Relaxed structures from a DFT study of an O vacancy near the interface of amorphous Al2O3 on amorphous InGaZn4O7

They can include metastable forms and reference structures, such as a clean host or a free molecule. Learned potentials proposed many of the starting structures, and made any amorphous part.

A periodic cell (Al104Ga22In22O309Zn88, charge +1, net moment 1 μB), relaxed in HSE06:
545
Lattice="11 11 0 -11 11 0 0 0 25.5228" pbc="T T T"
Zn 3.577 4.375 0.041
Al -7.379 12.343 0.029
Al 3.626 12.345 0.027
Zn 3.574 15.388 0.034
Zn 0.56 1.345 0.182
O -2.425 7.77 0.174
Zn 0.563 12.339 0.162
O -5.478 14.878 0.159
O 5.519 14.88 0.164
O -2.438 18.76 0.171
Al -0.305 4.595 0.323
Zn 2.288 6.933 0.296
Al -0.305 15.588 0.323
Zn 2.252 17.969 0.349
Zn -0.466 7.911 0.43
Zn -5.912 8.642 0.36
Zn 5.101 8.632 0.361
Zn -0.477 18.905 0.404
Ga -4.348 11.502 0.487
Ga 6.647 11.496 0.498
O -3.987 9.735 0.569
O 7.003 9.726 0.57
In -3.421 5.834 0.659
In -3.42 16.829 0.652
O -7.801 8.841 0.767
O 3.208 8.821 0.758
O 3.006 5.611 1.423
O -4.991 7.215 1.409
O 6.019 7.199 1.422
Zn -2.378 13.312 1.395
Zn 8.624 13.289 1.413
O 3.003 16.611 1.422
O -7.04 12.866 1.685
O 3.97 12.862 1.686
O -0.561 1.557 1.827
O -0.562 12.561 1.81
O -3.227 14.995 2.05
O -3.222 3.965 2.058
O -0.123 4.49 2.104
O 0.857 7.616 2.114
In -3.252 8.453 2.108
In 7.745 8.455 2.109
O 6.87 12.347 2.111
O -4.12 12.367 2.092
O -0.126 15.48 2.107
O 0.868 18.603 2.083
In -5.276 14.197 2.253
In 5.734 14.195 2.259
Zn 4.467 6.524 2.379
Zn 4.472 17.522 2.369
O -2.384 6.572 2.541
Zn 1.362 5.722 2.553
Zn -8.637 8.901 2.601
Zn 2.379 8.884 2.585
Zn 1.367 16.704 2.56
O -2.317 17.602 2.563
Zn -0.312 10.901 2.756
Zn 10.701 10.903 2.801
O -1.459 9.349 2.964
O -9.324 10.69 3.046
O 1.68 10.682 3.025
Ga -7.942 11.966 3.038
Ga 3.065 11.968 3.03
O -1.476 20.363 2.963
Zn 0.335 2.813 3.145
Zn 0.336 13.8 3.148
O -6.122 15.874 3.306
O 4.89 15.878 3.307
Zn -0.523 18.682 3.508
In -2.072 4.829 3.633
Zn -0.478 7.714 3.572
O -7.201 7.913 3.611
O 3.794 7.91 3.631
O -4.031 9.586 3.644
In -2.063 15.827 3.633
O 6.947 9.554 3.657
O 2.18 2.455 3.784
O -6.593 11.013 3.825
Zn -4.679 11.634 3.834
O 2.182 13.441 3.796
O 4.388 11.017 3.856
Zn 6.303 11.634 3.86
O -5.444 13.528 4.345
O 1.95 5.488 4.44
Zn -5.715 8.944 4.428
O 5.542 13.538 4.364
O 1.956 16.458 4.441
Zn 5.274 8.938 4.464
In 3.419 3.881 4.617
Ga -2.348 10.012 4.604
Ga 8.633 9.985 4.613
In 3.45 14.864 4.613
O -0.786 3.427 4.674
O -0.79 14.408 4.675
Zn -5.23 5.719 4.844
O 10.262 11.147 4.798
O -0.716 11.169 4.769
Zn -5.244 16.722 4.836
O 0.931 19.384 4.833
O 0.953 8.414 4.918
O -1.049 6.343 5.016
Zn 1.081 10.375 5.04
O -1.05 17.314 5.04
Zn 2.633 7.316 5.114
Zn -9.958 10.338 5.147
Zn 2.615 18.308 5.064
O -3.413 5.011 5.294
O -3.426 16.01 5.276
O -3.322 11.427 5.367
O 7.65 11.391 5.378
O -4.631 7.373 5.562
O 6.343 7.357 5.615
In 0.379 4.851 5.728
Zn -6.737 11.482 5.705
Zn 4.228 11.478 5.736
In 0.379 15.839 5.733
O -2.065 8.661 5.829
O -2.081 19.619 5.827
Ga -2.854 6.867 5.909
Ga -2.87 17.852 5.925
Zn -1.579 12.531 5.952
Zn 9.398 12.504 5.964
O 4.625 4.647 6.064
In -4.552 14.195 6.146
O 4.631 15.642 6.084
O -5.947 9.729 6.191
O 5.021 9.728 6.221
O -8.588 11.239 6.187
O 2.369 11.188 6.23
In 6.436 14.217 6.187
In -0.24 7.99 6.625
In -0.23 18.97 6.563
O 1.79 3.591 6.668
O 1.762 14.575 6.687
O 3.244 18.707 6.841
O 3.292 7.669 6.901
Zn -4.388 10.781 6.892
Zn 6.589 10.784 6.919
Zn 1.504 1.665 7.014
O -5.618 12.443 7.015
O 5.345 12.447 7.034
Zn 1.493 12.649 7.045
Zn -5.678 8.112 7.224
O 8.17 13.444 7.153
O -2.79 13.498 7.152
Zn 5.386 8.122 7.279
O 0.544 6.168 7.415
Zn -8.2 9.59 7.42
Zn 2.811 9.561 7.442
O 0.522 17.182 7.422
O 0.779 20.46 7.491
O -0.307 1.468 7.597
O -0.317 12.421 7.62
O -2.27 6.901 7.738
O 0.829 9.288 7.76
O -2.378 17.844 7.783
Zn 4.633 5.104 7.945
Zn 4.662 16.112 7.979
O -4.81 14.993 8.138
O 6.234 15.035 8.194
Zn 2.304 17.794 8.231
Zn 2.246 6.805 8.26
O -4.265 9.641 8.437
O 6.692 9.56 8.43
Ga 1.958 3.825 8.524
O -5.4 6.746 8.546
Ga 1.929 14.836 8.533
Zn -1.304 2.856 8.554
Zn -6.77 12.183 8.568
Zn 4.218 12.195 8.604
Zn -1.299 13.857 8.575
Zn 0.037 21.815 8.625
O 5.631 6.724 8.663
Zn 0.06 10.797 8.668
Zn -3.74 16.538 8.655
Zn -3.696 5.623 8.823
Zn -4.018 13.341 8.779
Zn 6.981 13.369 8.813
O -7.163 10.302 8.919
O -8.45 13.112 8.889
O 2.531 13.127 8.911
Zn -0.813 16.743 8.926
Zn -0.757 5.718 8.956
O 3.818 10.305 8.96
O 3.099 5.114 9.114
In -2.696 8.526 9.103
O 3.079 16.12 9.113
O -2.219 4.469 9.35
In 8.233 8.495 9.293
O 0.384 3.996 9.42
O 0.326 15.008 9.398
O -2.294 15.523 9.403
O -1.512 10.119 9.696
O 9.499 10.136 9.665
O -5.317 12.395 9.928
O 2.355 18.736 9.856
O 2.62 7.63 9.968
O 5.683 12.393 9.951
Zn -5.304 10.238 10.093
Zn 5.667 10.226 10.091
O 8.546 13.045 10.086
O -2.454 13.058 10.078
O -9.833 10.953 10.245
O -0.417 7.078 10.282
Zn 4.728 7.265 10.251
O 1.146 10.995 10.306
O -0.546 18.073 10.317
O -3.426 7.104 10.409
Zn -5.446 7.274 10.41
In -8.147 9.608 10.678
In 2.803 9.685 10.734
Ga -2.439 11.379 10.818
Ga 8.567 11.363 10.797
In -8.873 12.668 10.972
In 2.128 12.728 11.003
Ga -2.586 3.682 11.117
Ga 1.201 7.223 11.095
Ga -2.621 14.677 11.131
Ga 1.117 18.257 11.08
O -6.236 8.837 11.238
Zn 3.476 16.11 11.242
Zn 3.449 4.999 11.349
O 4.718 8.889 11.283
O 7.214 10.285 11.297
Zn 0.385 4.391 11.381
Zn -0.256 9.936 11.407
O -3.83 10.399 11.373
Ga -5.602 13.429 11.407
Ga 5.397 13.472 11.408
O -4.438 14.882 11.381
O 6.599 14.893 11.37
Zn 0.366 15.424 11.375
Zn -0.213 20.986 11.382
O -7.31 14.115 11.5
O 3.701 14.192 11.493
Zn -1.962 6.955 11.702
O -1.41 4.939 11.85
O -7.53 11.298 11.826
O 3.471 11.364 11.846
Zn -1.875 17.961 11.818
O -6.046 6.147 11.95
O 4.904 6.154 11.919
O -1.443 15.947 11.87
O 1.221 8.805 12.013
O 1.187 19.817 12.039
O 0.715 2.644 12.146
O 1.721 5.723 12.092
O 1.703 16.756 12.051
O -1.217 11.432 12.167
O 9.761 11.411 12.175
O 0.704 13.693 12.158
O -1.566 8.658 12.626
O -1.594 19.669 12.667
Zn -4.521 5.308 12.792
Zn -4.582 16.299 12.782
O -2.534 2.647 12.901
O -2.549 13.638 12.891
Zn -6.272 7.854 12.986
Zn 4.759 7.864 12.992
Zn -3.248 9.578 13.021
Zn 7.747 9.614 13.034
Ga -0.817 1.961 13.118
O 5.639 12.628 13.139
Ga -0.816 12.973 13.125
O -5.385 12.62 13.154
Al -6.906 11.517 13.43
Al 4.118 11.553 13.444
O -2.992 6.245 13.622
O -3.023 17.266 13.575
Zn 0.039 8.574 13.692
Zn 0.046 19.601 13.701
Zn -1.335 5.284 13.808
Zn -1.389 16.245 13.839
O 3.02 7.532 13.885
O 2.993 18.534 13.879
Al 1.988 17.069 14.038
Al 2.024 6.065 14.066
O -4.65 8.334 14.099
O 6.348 8.346 14.107
Ga -3.889 13.413 14.124
Ga 7.118 13.432 14.126
Zn -6.686 14.213 14.129
Zn 4.314 14.272 14.112
Zn 1.555 2.698 14.155
O 2.751 4.422 14.242
O 0.239 6.678 14.239
Zn 1.568 13.696 14.163
O 2.723 15.433 14.233
O 0.193 17.674 14.206
O -6.771 9.975 14.35
O 4.231 9.996 14.348
O -7.836 12.643 14.298
O 3.198 12.68 14.319
O -4.813 15.069 14.345
O 6.184 15.074 14.348
O 0.184 1.245 14.42
O -0.432 3.751 14.401
O 0.214 12.238 14.4
O -0.487 14.718 14.413
O -3.775 10.641 14.61
O 7.216 10.654 14.613
O 1.25 9.63 14.829
O 1.25 20.638 14.855
Al -3.434 7.318 14.981
Al -8.14 8.91 14.96
Al 2.865 8.921 14.95
Al -3.433 18.33 14.974
Al -5.198 9.766 15.255
Al 5.793 9.78 15.266
Al -10.631 11.01 15.57
Al 0.378 11.003 15.554
O -1.961 7.833 15.847
O -3.198 12.889 15.772
O 7.802 12.896 15.775
O -1.945 18.824 15.832
O 4.348 5.685 16.02
O 1.828 6.002 15.995
O -1.276 10.427 15.96
O 9.714 10.422 15.96
Al -2.866 11.181 15.986
Al 8.131 11.19 15.991
O 4.327 16.7 16.015
O 1.778 16.999 15.964
Al 0.152 17.723 16.035
Al -0.226 3.788 16.121
Al 0.197 6.716 16.062
Al -0.238 14.783 16.127
Al -5.101 15.777 16.066
Al 5.886 15.785 16.071
Al 2.97 4.431 16.162
O -4.211 6.386 16.228
O -6.404 14.236 16.176
O 4.599 14.26 16.181
Al 2.941 15.459 16.151
O -4.184 17.377 16.22
O 1.503 3.259 16.27
O 1.491 14.262 16.264
O -0.887 5.43 16.597
O -7.823 8.395 16.601
O 3.185 8.412 16.594
O -5.663 11.163 16.558
O 5.338 11.168 16.563
O -0.917 16.423 16.578
O -4.63 8.903 16.701
O 6.378 8.904 16.699
O -3.6 4.17 16.981
Al -1.266 8.968 16.969
O -3.608 15.156 16.984
Al -1.272 19.967 16.971
O 0.337 8.197 17.065
O 0.92 11.546 17.051
O -10.104 11.554 17.072
Al -6.155 12.774 17.13
Al 4.846 12.79 17.121
O 0.324 19.188 17.066
O -1.149 2.895 17.25
O -1.152 13.881 17.255
Al 3.512 6.489 17.414
Al 3.523 17.5 17.425
Al 1.621 2.004 17.544
Al 1.624 13.003 17.534
Al -3.037 13.534 17.532
Al 7.966 13.549 17.529
Al -2.435 5.361 17.556
Al -2.454 16.36 17.55
O -3.258 11.013 17.729
O 7.741 11.012 17.731
Al -4.575 7.456 17.793
Al 6.42 7.46 17.795
Al 1.925 8.653 17.835
Al 1.912 19.64 17.838
O 3.072 4.728 17.941
O -7.713 12.528 17.948
O 3.291 12.537 17.946
O 3.053 15.742 17.932
Al -4.912 10.242 17.977
Al 6.089 10.249 17.983
O -4.828 13.336 18.216
O 6.176 13.343 18.212
O -5.969 6.556 18.444
O 5.024 6.561 18.437
O -3.212 6.598 18.562
O 2.418 7.195 18.626
O -3.22 17.598 18.562
O 2.419 18.193 18.634
O -1.513 9.434 18.668
O -1.517 20.433 18.669
O -8.79 10.031 18.834
O 2.219 10.038 18.838
O 1.096 2.946 18.934
O 1.095 13.944 18.926
Al -0.799 3.076 19.108
O -1.827 4.578 19.109
O -5.013 8.818 19.077
O 5.985 8.821 19.075
O -2.21 12.899 19.094
O 8.795 12.902 19.085
Al -0.802 14.074 19.108
O -1.831 15.578 19.102
Al -2.057 11.139 19.24
Al 8.944 11.143 19.239
Al -7.671 11.328 19.248
Al 3.332 11.34 19.25
O -5.91 11.128 19.32
O 5.092 11.133 19.324
Al 2.512 4.187 19.495
Al 2.509 15.188 19.486
Al -5.258 14.102 19.725
Al 5.744 14.104 19.724
O -4.544 4.696 20.059
O 1.139 5.295 20.074
Al -5.804 5.934 20.088
Al 5.191 5.935 20.08
O 0.733 8.412 20.146
Al -0.994 8.509 20.064
O -7.053 14.112 20.11
O 3.947 14.116 20.102
O -4.548 15.696 20.056
O 1.141 16.292 20.077
O 0.73 19.41 20.147
Al -0.996 19.509 20.065
Al -2.818 5.631 20.154
Al -2.82 16.629 20.153
Al 2.029 6.958 20.333
O -0.323 11.252 20.26
O 10.674 11.253 20.262
Al 2.032 17.957 20.339
Al -9.821 10.144 20.421
Al 1.182 10.146 20.42
O -1.671 7.005 20.466
O -1.676 18.005 20.463
O 3.573 5.58 20.638
Al -5.95 8.642 20.569
Al 5.048 8.645 20.567
O -3.242 10.807 20.555
O 7.759 10.812 20.556
O 3.575 16.581 20.641
O -8.551 11.415 20.785
O 2.449 11.422 20.786
O -0.467 3.028 20.946
Al -4.893 11.345 20.854
Al 6.108 11.349 20.861
O -0.463 14.026 20.943
O -7.679 8.333 20.976
O 3.319 8.335 20.971
O -5.092 13.067 21.146
O 5.902 13.071 21.146
O -5.138 7.16 21.194
O 5.858 7.16 21.189
Al 0.569 4.362 21.423
Al 0.576 15.355 21.424
O -1.478 9.191 21.644
O -1.479 20.191 21.646
Al -0.251 1.426 21.668
O -5.698 9.988 21.656
O 5.303 9.989 21.656
Al -0.25 12.424 21.666
Al -6.734 13.631 21.847
Al 4.256 13.637 21.844
O 2.186 3.769 22.046
O -2.626 5.554 22.023
O 2.195 14.757 22.043
O -2.623 16.549 22.022
O 1.839 6.64 22.135
O 1.842 17.639 22.139
Al -1.972 7.303 22.188
Al -2.59 10.49 22.224
Al 8.41 10.492 22.224
Al -1.971 18.297 22.188
O -10.051 10.078 22.355
O 0.951 10.078 22.356
Al 3.285 5.337 22.506
O -1.761 12.13 22.518
O 9.24 12.129 22.526
Al 3.29 16.336 22.508
Al -8.648 11.32 22.574
Al 2.353 11.321 22.574
Al -8.014 8.068 22.744
Al 2.982 8.071 22.736
O -7.039 12.148 22.767
O 3.961 12.152 22.769
O -6.284 15.08 22.818
O 4.718 15.081 22.82
O 1.073 1.618 22.928
O 1.07 12.616 22.933
O -0.213 4.823 22.96
O -3.362 7.934 23.015
O 7.637 7.927 23.01
O -4.158 11.324 22.99
O 6.841 11.327 22.988
O -0.208 15.815 22.958
Al -5.019 7.218 23.086
Al 5.978 7.216 23.079
O -6.782 6.826 23.163
O 4.214 6.829 23.16
Al -2.045 4.592 23.34
O -0.563 7.498 23.267
Al -2.038 15.585 23.335
O -0.56 18.493 23.267
Al -0.381 9.312 23.365
Al -5.927 10.566 23.378
Al 5.072 10.568 23.378
O -3.439 14.384 23.395
O 7.563 14.382 23.404
Al -0.383 20.31 23.36
O -7.741 9.848 23.479
O 3.262 9.85 23.478
Al -3.098 12.663 23.536
Al 7.904 12.662 23.547
Al 0.814 6.362 23.64
Al 0.824 17.358 23.645
Al 1.648 3.267 23.765
Al 1.65 14.269 23.765
O 8.964 9.946 23.889
O -2.03 9.951 23.889
Al -4.954 15.217 23.997
Al 6.047 15.217 24.003
O 2.287 5.099 24.09
O -5.241 8.872 24.084
O 5.761 8.869 24.081
O 2.284 16.09 24.084
O -4.459 5.878 24.217
O 1.936 7.878 24.2
O -4.466 16.879 24.215
O 1.942 18.87 24.211
Al 7.702 8.888 24.547
Al -3.291 8.893 24.552
O -7.988 13.732 24.758
O 3.01 13.733 24.763
Al -8.881 9.572 24.993
Al 2.124 9.57 24.993
O 0.392 3.169 25.087
O -1.918 4.756 25.118
O 0.304 9.544 25.077
O -5.949 11.411 25.075
O 5.053 11.409 25.076
O 0.392 14.166 25.084
O -1.919 15.746 25.117
O 0.299 20.539 25.07
O -2.979 12.479 25.259
O 8.016 12.471 25.27
O 0.36 6.163 25.417
O 0.352 17.154 25.412
O -8.824 11.318 25.503
O 2.185 11.313 25.511
